Relaxed structures from a DFT study of atomic H adsorbed on Al-terminated θ-CuAl2(001) precovered with 13.7 O per nm²

They can include metastable forms and reference structures, such as a clean host or a free molecule. Learned potentials proposed many of the starting structures, and made any amorphous part.

A slab (Al64Cu24HO20), relaxed in rev-vdW-DF2 with the first 48 atoms held:
109
Lattice="12.0884 0 0 0 12.0884 0 0 0 25" pbc="T T F"
Al 3.979 0.957 6
Al 10.023 0.957 6
Al 0.957 2.065 6
Al 7.001 2.065 6
Al 5.088 3.979 6
Al 11.132 3.979 6
Al 2.065 5.088 6
Al 8.11 5.088 6
Al 3.979 7.001 6
Al 10.023 7.001 6
Al 0.957 8.11 6
Al 7.001 8.11 6
Al 5.088 10.023 6
Al 11.132 10.023 6
Al 2.065 11.132 6
Al 8.11 11.132 6
Cu 0 0 7.218
Cu 6.044 0 7.218
Cu 3.022 3.022 7.218
Cu 9.066 3.022 7.218
Cu 0 6.044 7.218
Cu 6.044 6.044 7.218
Cu 3.022 9.066 7.218
Cu 9.066 9.066 7.218
Al 2.065 0.957 8.435
Al 8.11 0.957 8.435
Al 5.088 2.065 8.435
Al 11.132 2.065 8.435
Al 0.957 3.979 8.435
Al 7.001 3.979 8.435
Al 3.979 5.088 8.435
Al 10.023 5.088 8.435
Al 2.065 7.001 8.435
Al 8.11 7.001 8.435
Al 5.088 8.11 8.435
Al 11.132 8.11 8.435
Al 0.957 10.023 8.435
Al 7.001 10.023 8.435
Al 3.979 11.132 8.435
Al 10.023 11.132 8.435
Cu 0 0 9.653
Cu 6.044 0 9.653
Cu 3.022 3.022 9.653
Cu 9.066 3.022 9.653
Cu 0 6.044 9.653
Cu 6.044 6.044 9.653
Cu 3.022 9.066 9.653
Cu 9.066 9.066 9.653
Al 5.127 3.939 10.694
Al 5.097 9.992 10.712
Al 9.948 1.004 10.825
Al 8.117 5.044 10.834
Al 3.951 0.907 10.877
Al 0.997 2.151 10.902
Al 11.042 4.04 10.855
Al 2.1 5.083 10.885
Al 4.035 7.018 10.858
Al 10.017 7.077 10.873
Al 0.952 8.183 10.853
Al 11.035 10.071 10.859
Al 1.999 11.059 10.935
Al 8.058 11.068 10.851
Al 7.043 2.005 10.98
Al 7.028 8.07 10.967
Cu 12.079 0.111 11.977
Cu 3.053 3.029 12.046
Cu 6.028 6.01 12.043
Cu 0.178 6.149 12.022
Cu 5.917 0.015 12.073
Cu 9.054 3.041 12.114
Cu 2.898 8.996 12.095
Cu 9.048 9.099 12.113
Al 10.333 4.799 13.591
Al 5.249 7.868 13.638
Al 10.325 10.876 13.608
Al 7.485 4.076 13.725
O 11.338 6.288 13.74
O 4.157 9.262 13.704
Al 7.491 10.154 13.724
O 11.359 0.247 13.764
Al 5.235 1.751 13.839
O 4.108 3.127 13.817
Al 1.343 3.501 13.824
O 5.99 5.027 13.861
Al 2.173 6.724 13.856
Al 1.311 9.671 13.919
O 6.011 11.118 13.875
Al 4.196 4.886 14.003
Al 4.202 10.999 14.047
O 11.633 3.606 14.095
Al 8.513 1.322 14.235
O 8.677 5.461 14.206
O 3.985 6.69 14.243
Al 8.484 7.338 14.197
O 11.598 9.693 14.166
O 8.684 11.536 14.217
O 2.283 4.953 14.342
O 6.906 8.336 14.339
O 6.924 2.294 14.399
Al 11.357 7.901 14.532
O 2.332 11.008 14.543
Al 11.402 1.843 14.557
O 4.108 0.624 14.706
O 1.212 1.899 14.744
O 1.164 7.955 14.694
O 9.8 1.904 15.237
O 9.756 7.935 15.207
Al 2.362 0.603 15.299
H 2.242 0.519 16.878

A slab (Al64Cu24HO20), relaxed in rev-vdW-DF2 with the first 48 atoms held:
109
Lattice="12.0884 0 0 0 12.0884 0 0 0 25" pbc="T T F"
Al 3.979 0.957 6
Al 10.023 0.957 6
Al 0.957 2.065 6
Al 7.001 2.065 6
Al 5.088 3.979 6
Al 11.132 3.979 6
Al 2.065 5.088 6
Al 8.11 5.088 6
Al 3.979 7.001 6
Al 10.023 7.001 6
Al 0.957 8.11 6
Al 7.001 8.11 6
Al 5.088 10.023 6
Al 11.132 10.023 6
Al 2.065 11.132 6
Al 8.11 11.132 6
Cu 0 0 7.218
Cu 6.044 0 7.218
Cu 3.022 3.022 7.218
Cu 9.066 3.022 7.218
Cu 0 6.044 7.218
Cu 6.044 6.044 7.218
Cu 3.022 9.066 7.218
Cu 9.066 9.066 7.218
Al 2.065 0.957 8.435
Al 8.11 0.957 8.435
Al 5.088 2.065 8.435
Al 11.132 2.065 8.435
Al 0.957 3.979 8.435
Al 7.001 3.979 8.435
Al 3.979 5.088 8.435
Al 10.023 5.088 8.435
Al 2.065 7.001 8.435
Al 8.11 7.001 8.435
Al 5.088 8.11 8.435
Al 11.132 8.11 8.435
Al 0.957 10.023 8.435
Al 7.001 10.023 8.435
Al 3.979 11.132 8.435
Al 10.023 11.132 8.435
Cu 0 0 9.653
Cu 6.044 0 9.653
Cu 3.022 3.022 9.653
Cu 9.066 3.022 9.653
Cu 0 6.044 9.653
Cu 6.044 6.044 9.653
Cu 3.022 9.066 9.653
Cu 9.066 9.066 9.653
Al 9.988 0.965 10.735
Al 5.106 3.977 10.704
Al 9.934 6.991 10.711
Al 0.75 8.24 10.659
Al 7.048 2.085 10.846
Al 3.888 6.929 10.812
Al 6.841 8.213 10.782
Al 4.067 0.937 10.887
Al 0.967 2.113 10.881
Al 11.082 4.048 10.857
Al 1.943 4.994 10.928
Al 8.056 5.054 10.901
Al 10.972 10.165 10.917
Al 2.027 11.078 10.944
Al 8.042 11.09 10.937
Al 4.885 10.152 11.267
Cu 0.11 0.092 12.048
Cu 3.036 3.048 12.027
Cu 5.946 6.114 12.004
Cu 0.034 6.244 11.997
Cu 6.233 0.15 12.125
Cu 9.081 3.188 12.102
Cu 2.561 8.755 12.1
Cu 9.016 9.142 12.091
H 9.067 7.691 12.792
O 4.464 9.629 13.109
Al 5.29 8.008 13.495
Al 5.144 1.947 13.596
Al 10.274 5.018 13.558
Al 2.086 0.644 13.735
Al 7.977 1.127 13.739
O 4.081 3.379 13.747
Al 1.236 3.823 13.703
Al 7.371 4.257 13.71
O 11.274 6.483 13.746
Al 10.2 10.894 13.672
O 11.306 0.206 13.863
O 9.465 2.106 13.884
O 5.951 5.305 13.911
Al 11.265 1.981 13.985
Al 4.159 5.15 13.966
Al 2.199 7.053 13.989
Al 1.198 9.656 13.964
O 3.877 0.743 14.142
O 11.521 3.81 14.133
O 11.482 9.7 14.201
Al 7.071 10.399 14.155
O 1.103 2.052 14.314
O 6.796 2.534 14.252
O 2.261 5.233 14.27
O 8.633 5.52 14.294
O 4.01 7.005 14.338
O 6.918 8.466 14.304
Al 4.185 11.044 14.311
Al 8.439 7.397 14.388
O 8.556 11.483 14.381
O 2.297 10.993 14.499
Al 11.285 7.967 14.734
O 1.058 8.045 14.965
O 5.703 10.874 15.124
O 9.692 7.965 15.432

A slab (Al64Cu24HO20), relaxed in rev-vdW-DF2 with the first 48 atoms held:
109
Lattice="12.0884 0 0 0 12.0884 0 0 0 25" pbc="T T F"
Al 3.979 0.957 6
Al 10.023 0.957 6
Al 0.957 2.065 6
Al 7.001 2.065 6
Al 5.088 3.979 6
Al 11.132 3.979 6
Al 2.065 5.088 6
Al 8.11 5.088 6
Al 3.979 7.001 6
Al 10.023 7.001 6
Al 0.957 8.11 6
Al 7.001 8.11 6
Al 5.088 10.023 6
Al 11.132 10.023 6
Al 2.065 11.132 6
Al 8.11 11.132 6
Cu 0 0 7.218
Cu 6.044 0 7.218
Cu 3.022 3.022 7.218
Cu 9.066 3.022 7.218
Cu 0 6.044 7.218
Cu 6.044 6.044 7.218
Cu 3.022 9.066 7.218
Cu 9.066 9.066 7.218
Al 2.065 0.957 8.435
Al 8.11 0.957 8.435
Al 5.088 2.065 8.435
Al 11.132 2.065 8.435
Al 0.957 3.979 8.435
Al 7.001 3.979 8.435
Al 3.979 5.088 8.435
Al 10.023 5.088 8.435
Al 2.065 7.001 8.435
Al 8.11 7.001 8.435
Al 5.088 8.11 8.435
Al 11.132 8.11 8.435
Al 0.957 10.023 8.435
Al 7.001 10.023 8.435
Al 3.979 11.132 8.435
Al 10.023 11.132 8.435
Cu 0 0 9.653
Cu 6.044 0 9.653
Cu 3.022 3.022 9.653
Cu 9.066 3.022 9.653
Cu 0 6.044 9.653
Cu 6.044 6.044 9.653
Cu 3.022 9.066 9.653
Cu 9.066 9.066 9.653
Al 6.954 2.217 10.703
Al 6.902 8.273 10.691
Al 2.092 11.165 10.724
Al 9.922 0.854 10.817
Al 2.104 5.087 10.815
Al 3.951 7.082 10.812
Al 0.906 8.148 10.836
Al 3.977 1.077 10.9
Al 1.022 2.1 10.914
Al 11.056 3.913 10.85
Al 5.002 4.133 10.928
Al 9.955 6.915 10.863
Al 10.999 10.015 10.892
Al 8.057 4.9 10.984
Al 4.955 10.214 10.997
Al 8.032 10.929 10.998
Cu 12.029 0.033 11.974
Cu 6.203 0.275 11.974
Cu 0.008 5.977 12.002
Cu 6.163 6.303 11.958
Cu 9.04 2.757 12.116
Cu 3.062 3.137 12.143
Cu 8.972 8.817 12.108
Cu 2.926 9.197 12.189
H 3.107 7.798 12.989
Al 1.802 10.953 13.417
Al 4.638 5.039 13.682
Al 4.694 11.233 13.686
Al 1.689 4.345 13.784
O 0.101 5.168 13.799
O 5.595 6.572 13.783
O 0.168 11.462 13.828
O 5.782 0.558 13.868
Al 7.812 3.892 13.899
Al 7.747 9.949 13.923
Al 8.854 1.203 14.128
O 5.993 3.912 14.121
Al 8.819 7.248 14.082
O 5.895 9.946 14.185
O 3.04 12.023 14.18
Al 2.898 1.798 14.299
O 8.794 5.388 14.279
O 8.833 11.424 14.339
O 2.987 5.536 14.397
Al 5.801 2.161 14.674
O 1.248 2.638 14.727
Al 10.625 5.252 14.688
Al 2.81 7.381 14.714
Al 5.708 8.144 14.67
Al 10.689 11.302 14.684
O 7.637 2.266 14.932
O 7.555 8.264 14.879
O 10.541 1.04 14.997
O 10.463 7.052 14.977
Al 11.598 2.452 15.058
O 1.207 7.887 15.141
Al 11.665 8.322 15.187
O 4.201 2.256 15.343
O 4.19 8.066 15.497
O 10.926 9.815 15.523
O 10.758 3.811 15.631

A slab (Al64Cu24HO20), relaxed in rev-vdW-DF2 with the first 48 atoms held:
109
Lattice="12.0884 0 0 0 12.0884 0 0 0 25" pbc="T T F"
Al 3.979 0.957 6
Al 10.023 0.957 6
Al 0.957 2.065 6
Al 7.001 2.065 6
Al 5.088 3.979 6
Al 11.132 3.979 6
Al 2.065 5.088 6
Al 8.11 5.088 6
Al 3.979 7.001 6
Al 10.023 7.001 6
Al 0.957 8.11 6
Al 7.001 8.11 6
Al 5.088 10.023 6
Al 11.132 10.023 6
Al 2.065 11.132 6
Al 8.11 11.132 6
Cu 0 0 7.218
Cu 6.044 0 7.218
Cu 3.022 3.022 7.218
Cu 9.066 3.022 7.218
Cu 0 6.044 7.218
Cu 6.044 6.044 7.218
Cu 3.022 9.066 7.218
Cu 9.066 9.066 7.218
Al 2.065 0.957 8.435
Al 8.11 0.957 8.435
Al 5.088 2.065 8.435
Al 11.132 2.065 8.435
Al 0.957 3.979 8.435
Al 7.001 3.979 8.435
Al 3.979 5.088 8.435
Al 10.023 5.088 8.435
Al 2.065 7.001 8.435
Al 8.11 7.001 8.435
Al 5.088 8.11 8.435
Al 11.132 8.11 8.435
Al 0.957 10.023 8.435
Al 7.001 10.023 8.435
Al 3.979 11.132 8.435
Al 10.023 11.132 8.435
Cu 0 0 9.653
Cu 6.044 0 9.653
Cu 3.022 3.022 9.653
Cu 9.066 3.022 9.653
Cu 0 6.044 9.653
Cu 6.044 6.044 9.653
Cu 3.022 9.066 9.653
Cu 9.066 9.066 9.653
Al 5.126 3.941 10.695
Al 5.095 9.993 10.717
Al 9.95 1.005 10.825
Al 8.117 5.043 10.834
Al 0.948 8.183 10.847
Al 8.058 11.068 10.849
Al 3.949 0.904 10.879
Al 0.996 2.153 10.898
Al 11.041 4.041 10.855
Al 2.093 5.078 10.883
Al 4.029 7.012 10.858
Al 10.013 7.077 10.872
Al 11.036 10.073 10.858
Al 1.999 11.051 10.94
Al 7.043 2.009 10.979
Al 7.026 8.073 10.969
Cu 12.083 0.114 11.976
Cu 3.054 3.03 12.046
Cu 6.028 6.013 12.043
Cu 0.169 6.152 12.018
Cu 5.92 0.019 12.072
Cu 9.055 3.043 12.113
Cu 2.89 8.979 12.1
Cu 9.05 9.101 12.113
Al 10.339 4.807 13.591
Al 5.259 7.877 13.639
Al 10.33 10.881 13.609
Al 7.491 4.081 13.727
O 11.344 6.295 13.742
O 4.165 9.27 13.697
Al 7.495 10.16 13.725
O 11.365 0.252 13.763
Al 5.238 1.761 13.838
O 4.111 3.138 13.817
Al 1.349 3.514 13.822
O 5.997 5.033 13.861
Al 2.189 6.747 13.859
Al 1.316 9.676 13.924
O 6.016 11.126 13.875
Al 4.204 4.897 14.003
Al 4.207 11.007 14.043
O 11.639 3.614 14.092
Al 8.517 1.327 14.233
O 8.683 5.467 14.205
Al 8.491 7.346 14.195
O 11.603 9.698 14.166
O 8.689 11.54 14.216
O 2.289 4.971 14.331
O 3.999 6.701 14.256
O 6.914 8.347 14.34
O 6.928 2.3 14.399
Al 11.363 7.907 14.536
O 2.338 11.014 14.543
Al 11.408 1.849 14.553
O 4.113 0.632 14.703
O 1.219 1.908 14.738
O 1.168 7.963 14.704
O 9.805 1.911 15.232
O 9.761 7.941 15.209
Al 2.369 0.611 15.297
H 2.247 0.532 16.875

A slab (Al64Cu24HO20), relaxed in rev-vdW-DF2 with the first 48 atoms held:
109
Lattice="12.0884 0 0 0 12.0884 0 0 0 25" pbc="T T F"
Al 3.979 0.957 6
Al 10.023 0.957 6
Al 0.957 2.065 6
Al 7.001 2.065 6
Al 5.088 3.979 6
Al 11.132 3.979 6
Al 2.065 5.088 6
Al 8.11 5.088 6
Al 3.979 7.001 6
Al 10.023 7.001 6
Al 0.957 8.11 6
Al 7.001 8.11 6
Al 5.088 10.023 6
Al 11.132 10.023 6
Al 2.065 11.132 6
Al 8.11 11.132 6
Cu 0 0 7.218
Cu 6.044 0 7.218
Cu 3.022 3.022 7.218
Cu 9.066 3.022 7.218
Cu 0 6.044 7.218
Cu 6.044 6.044 7.218
Cu 3.022 9.066 7.218
Cu 9.066 9.066 7.218
Al 2.065 0.957 8.435
Al 8.11 0.957 8.435
Al 5.088 2.065 8.435
Al 11.132 2.065 8.435
Al 0.957 3.979 8.435
Al 7.001 3.979 8.435
Al 3.979 5.088 8.435
Al 10.023 5.088 8.435
Al 2.065 7.001 8.435
Al 8.11 7.001 8.435
Al 5.088 8.11 8.435
Al 11.132 8.11 8.435
Al 0.957 10.023 8.435
Al 7.001 10.023 8.435
Al 3.979 11.132 8.435
Al 10.023 11.132 8.435
Cu 0 0 9.653
Cu 6.044 0 9.653
Cu 3.022 3.022 9.653
Cu 9.066 3.022 9.653
Cu 0 6.044 9.653
Cu 6.044 6.044 9.653
Cu 3.022 9.066 9.653
Cu 9.066 9.066 9.653
Al 9.989 0.968 10.735
Al 5.106 3.978 10.705
Al 9.933 6.991 10.715
Al 0.752 8.237 10.663
Al 7.047 2.085 10.847
Al 3.887 6.928 10.812
Al 6.839 8.214 10.783
Al 4.068 0.937 10.887
Al 0.968 2.112 10.882
Al 11.083 4.045 10.858
Al 1.942 4.993 10.929
Al 8.055 5.054 10.9
Al 10.973 10.163 10.915
Al 2.028 11.079 10.943
Al 8.045 11.093 10.934
Al 4.885 10.152 11.268
Cu 0.11 0.09 12.049
Cu 3.037 3.047 12.027
Cu 5.946 6.115 12.004
Cu 0.029 6.239 11.997
Cu 6.232 0.147 12.125
Cu 9.079 3.188 12.102
Cu 2.562 8.757 12.101
Cu 9.014 9.143 12.09
H 9.069 7.691 12.791
O 4.461 9.627 13.109
Al 5.289 8.006 13.496
Al 5.142 1.944 13.598
Al 10.273 5.015 13.561
Al 2.084 0.642 13.736
Al 7.975 1.125 13.739
O 4.08 3.377 13.748
Al 1.234 3.82 13.705
Al 7.369 4.255 13.712
O 11.274 6.48 13.748
Al 10.198 10.891 13.674
O 11.305 0.202 13.863
O 9.463 2.101 13.884
O 5.949 5.302 13.91
Al 11.264 1.977 13.985
Al 4.157 5.148 13.968
Al 2.197 7.05 13.989
Al 1.196 9.653 13.964
O 3.875 0.74 14.144
O 11.519 3.806 14.135
O 11.479 9.695 14.2
Al 7.069 10.396 14.159
O 1.102 2.05 14.315
O 6.794 2.531 14.253
O 2.259 5.231 14.271
O 8.632 5.517 14.296
O 4.008 7.003 14.338
O 6.916 8.464 14.305
Al 4.181 11.04 14.312
Al 8.437 7.395 14.389
O 8.553 11.479 14.383
O 2.293 10.991 14.5
Al 11.284 7.963 14.737
O 1.058 8.043 14.966
O 5.698 10.868 15.126
O 9.69 7.963 15.432

A slab (Al64Cu24O20), relaxed in rev-vdW-DF2 with the first 48 atoms held:
108
Lattice="12.0884 0 0 0 12.0884 0 0 0 25" pbc="T T F"
Al 3.979 0.957 6
Al 10.023 0.957 6
Al 0.957 2.065 6
Al 7.001 2.065 6
Al 5.088 3.979 6
Al 11.132 3.979 6
Al 2.065 5.088 6
Al 8.11 5.088 6
Al 3.979 7.001 6
Al 10.023 7.001 6
Al 0.957 8.11 6
Al 7.001 8.11 6
Al 5.088 10.023 6
Al 11.132 10.023 6
Al 2.065 11.132 6
Al 8.11 11.132 6
Cu 0 0 7.218
Cu 6.044 0 7.218
Cu 3.022 3.022 7.218
Cu 9.066 3.022 7.218
Cu 0 6.044 7.218
Cu 6.044 6.044 7.218
Cu 3.022 9.066 7.218
Cu 9.066 9.066 7.218
Al 2.065 0.957 8.435
Al 8.11 0.957 8.435
Al 5.088 2.065 8.435
Al 11.132 2.065 8.435
Al 0.957 3.979 8.435
Al 7.001 3.979 8.435
Al 3.979 5.088 8.435
Al 10.023 5.088 8.435
Al 2.065 7.001 8.435
Al 8.11 7.001 8.435
Al 5.088 8.11 8.435
Al 11.132 8.11 8.435
Al 0.957 10.023 8.435
Al 7.001 10.023 8.435
Al 3.979 11.132 8.435
Al 10.023 11.132 8.435
Cu 0 0 9.653
Cu 6.044 0 9.653
Cu 3.022 3.022 9.653
Cu 9.066 3.022 9.653
Cu 0 6.044 9.653
Cu 6.044 6.044 9.653
Cu 3.022 9.066 9.653
Cu 9.066 9.066 9.653
Al 6.948 2.221 10.7
Al 6.912 8.275 10.692
Al 2.097 11.146 10.72
Al 9.943 0.853 10.83
Al 11.066 3.894 10.841
Al 2.098 5.076 10.811
Al 3.99 1.086 10.896
Al 1.021 2.075 10.917
Al 4.993 4.14 10.926
Al 9.968 6.921 10.857
Al 3.965 7.121 10.897
Al 1.007 8.086 10.948
Al 11.059 9.946 10.86
Al 8.072 4.905 10.971
Al 4.947 10.203 10.987
Al 8.048 10.936 10.985
Cu 6.208 0.268 11.968
Cu 12.085 5.949 12.004
Cu 6.196 6.299 11.957
Cu 12.052 12.057 11.976
Cu 9.035 2.761 12.107
Cu 3.051 3.125 12.134
Cu 8.988 8.818 12.107
Cu 2.975 9.124 12.204
Al 1.808 10.836 13.435
Al 4.628 5.065 13.655
Al 4.682 11.213 13.673
O 5.755 0.553 13.844
Al 1.678 4.361 13.752
O 0.072 5.151 13.8
O 5.639 6.556 13.789
O 0.173 11.381 13.828
Al 7.782 3.885 13.886
Al 7.761 9.949 13.922
Al 8.85 1.205 14.111
O 5.961 3.904 14.106
Al 8.791 7.233 14.077
O 5.917 9.962 14.164
O 3.022 11.976 14.16
Al 2.872 1.763 14.27
O 8.769 5.374 14.274
O 2.958 5.616 14.29
O 8.829 11.431 14.326
Al 2.74 7.482 14.547
Al 5.698 8.161 14.608
Al 5.771 2.152 14.652
O 1.238 2.633 14.701
Al 10.598 5.24 14.692
Al 10.684 11.292 14.677
O 7.614 2.257 14.906
O 7.544 8.267 14.868
O 10.551 1.034 14.965
Al 11.593 2.456 15.042
O 10.426 7.037 14.983
O 1.148 7.915 15.081
Al 11.604 8.328 15.177
O 4.169 2.231 15.319
O 4.131 8.128 15.342
O 10.865 9.812 15.544
O 10.739 3.797 15.633
